Relaxed structures: RhIn2

In RhIn2, a fraction x of the In atoms was replaced by Cd. Every composition used one cell of 6 atoms with 4 of these sites, and the atoms and the lattice relaxed.

RhIn2 (I4/mcm), relaxed in LDA (VASP):
{"group": "I4/mcm", "cell": {"a": 6.307, "c": 5.735}, "sites": [["In", "8h", 0.1782, 0.3218, 0.5], ["Rh", "4a", 0, 0, 0.25]]}

RhIn2 (I4/mcm), relaxed in BEEF-vdW (VASP):
{"group": "I4/mcm", "cell": {"a": 6.52, "c": 5.907}, "sites": [["In", "8h", 0.1767, 0.3233, 0.5], ["Rh", "4a", 0, 0, 0.25]]}

RhIn2 (I4/mcm), relaxed in r2SCAN+rVV10 (our DFT code):
{"group": "I4/mcm", "cell": {"a": 6.365, "c": 5.845}, "sites": [["In", "8h", 0.1848, 0.3152, 0.5], ["Rh", "4a", 0, 0, 0.25]]}

RhIn2 (I4/mcm), relaxed in HSE03 (our DFT code):
{"group": "I4/mcm", "cell": {"a": 6.408, "c": 5.894}, "sites": [["In", "8h", 0.1936, 0.3064, 0.5], ["Rh", "4a", 0, 0, 0.25]]}

RhIn2 (I4/mcm), relaxed in AM05 (SIESTA):
{"group": "I4/mcm", "cell": {"a": 6.402, "c": 5.768}, "sites": [["In", "8h", 0.1767, 0.3233, 0.5], ["Rh", "4a", 0, 0, 0.25]]}

Rh2CdIn3 (Fmmm), relaxed in PBEsol (our DFT code):
{"group": "Fmmm", "cell": {"a": 5.956, "b": 9.034, "c": 9.209}, "sites": [["Cd", "4b", 0, 0, 0.5], ["In", "4a", 0, 0, 0], ["In", "8c", 0, 0.25, 0.25], ["Rh", "8d", 0.25, 0, 0.25]]}

Rh2CdIn3 (Fmmm), relaxed in HSE06 (our DFT code):
{"group": "Fmmm", "cell": {"a": 5.99, "b": 9.07, "c": 9.275}, "sites": [["Cd", "4b", 0, 0, 0.5], ["In", "4a", 0, 0, 0], ["In", "8c", 0, 0.25, 0.25], ["Rh", "8d", 0.25, 0, 0.25]]}

RhCdIn (Imma), relaxed in PBEsol (our DFT code):
{"group": "Imma", "cell": {"a": 5.947, "b": 6.444, "c": 6.422}, "sites": [["Cd", "4b", 0, 0, 0.5], ["In", "4a", 0, 0, 0], ["Rh", "4d", 0.25, 0.25, 0.75]]}

RhCdIn (Imma), relaxed in LDA (VASP):
{"group": "Imma", "cell": {"a": 5.905, "b": 6.39, "c": 6.368}, "sites": [["Cd", "4b", 0, 0, 0.5], ["In", "4a", 0, 0, 0], ["Rh", "4d", 0.25, 0.25, 0.75]]}

RhCdIn (Imma), relaxed in BEEF-vdW (VASP):
{"group": "Imma", "cell": {"a": 6.121, "b": 6.595, "c": 6.588}, "sites": [["Cd", "4b", 0, 0, 0.5], ["In", "4a", 0, 0, 0], ["Rh", "4d", 0.25, 0.25, 0.75]]}

RhCdIn (Imma), relaxed in r2SCAN+rVV10 (our DFT code):
{"group": "Imma", "cell": {"a": 5.984, "b": 6.437, "c": 6.417}, "sites": [["Cd", "4b", 0, 0, 0.5], ["In", "4a", 0, 0, 0], ["Rh", "4d", 0.25, 0.25, 0.75]]}

RhCdIn (Imma), relaxed in HSE03 (our DFT code):
{"group": "Imma", "cell": {"a": 6.019, "b": 6.479, "c": 6.458}, "sites": [["Cd", "4b", 0, 0, 0.5], ["In", "4a", 0, 0, 0], ["Rh", "4d", 0.25, 0.25, 0.75]]}

RhCdIn (Imma), relaxed in HSE06 (our DFT code):
{"group": "Imma", "cell": {"a": 6.016, "b": 6.47, "c": 6.451}, "sites": [["Cd", "4b", 0, 0, 0.5], ["In", "4a", 0, 0, 0], ["Rh", "4d", 0.25, 0.25, 0.75]]}

RhCdIn (Imma), relaxed in AM05 (SIESTA):
{"group": "Imma", "cell": {"a": 5.967, "b": 6.455, "c": 6.453}, "sites": [["Cd", "4b", 0, 0, 0.5], ["In", "4a", 0, 0, 0], ["Rh", "4d", 0.25, 0.25, 0.75]]}

Rh2Cd3In (Fmmm), relaxed in PBEsol (our DFT code):
{"group": "Fmmm", "cell": {"a": 5.968, "b": 8.959, "c": 9.14}, "sites": [["Cd", "4a", 0, 0, 0], ["Cd", "8c", 0, 0.25, 0.25], ["In", "4b", 0, 0, 0.5], ["Rh", "8e", 0.25, 0.25, 0]]}

Rh2Cd3In (Fmmm), relaxed in HSE06 (our DFT code):
{"group": "Fmmm", "cell": {"a": 6.061, "b": 8.972, "c": 9.211}, "sites": [["Cd", "4a", 0, 0, 0], ["Cd", "8c", 0, 0.25, 0.25], ["In", "4b", 0, 0, 0.5], ["Rh", "8e", 0.25, 0.25, 0]]}

RhCd2 (P4/mmm), relaxed in r2SCAN (our DFT code):
{"group": "P4/mmm", "cell": {"a": 4.527, "c": 3.031}, "sites": [["Cd", "2f", 0, 0.5, 0], ["Rh", "1b", 0, 0, 0.5]]}

RhCd2 (P4/mmm), relaxed in LDA (VASP):
{"group": "P4/mmm", "cell": {"a": 4.472, "c": 2.968}, "sites": [["Cd", "2f", 0, 0.5, 0], ["Rh", "1b", 0, 0, 0.5]]}

RhCd2 (P4/mmm), relaxed in r2SCAN+rVV10 (our DFT code):
{"group": "P4/mmm", "cell": {"a": 4.498, "c": 3.023}, "sites": [["Cd", "2f", 0, 0.5, 0], ["Rh", "1b", 0, 0, 0.5]]}

RhCd2 (P4/mmm), relaxed in HSE03 (our DFT code):
{"group": "P4/mmm", "cell": {"a": 4.533, "c": 3.056}, "sites": [["Cd", "2f", 0, 0.5, 0], ["Rh", "1b", 0, 0, 0.5]]}

RhCd2 (P4/mmm), relaxed in HSE06 (our DFT code):
{"group": "P4/mmm", "cell": {"a": 4.525, "c": 3.058}, "sites": [["Cd", "2f", 0, 0.5, 0], ["Rh", "1b", 0, 0, 0.5]]}

RhCd2 (P4/mmm), relaxed in AM05 (SIESTA):
{"group": "P4/mmm", "cell": {"a": 4.516, "c": 2.992}, "sites": [["Cd", "2f", 0, 0.5, 0], ["Rh", "1b", 0, 0, 0.5]]}
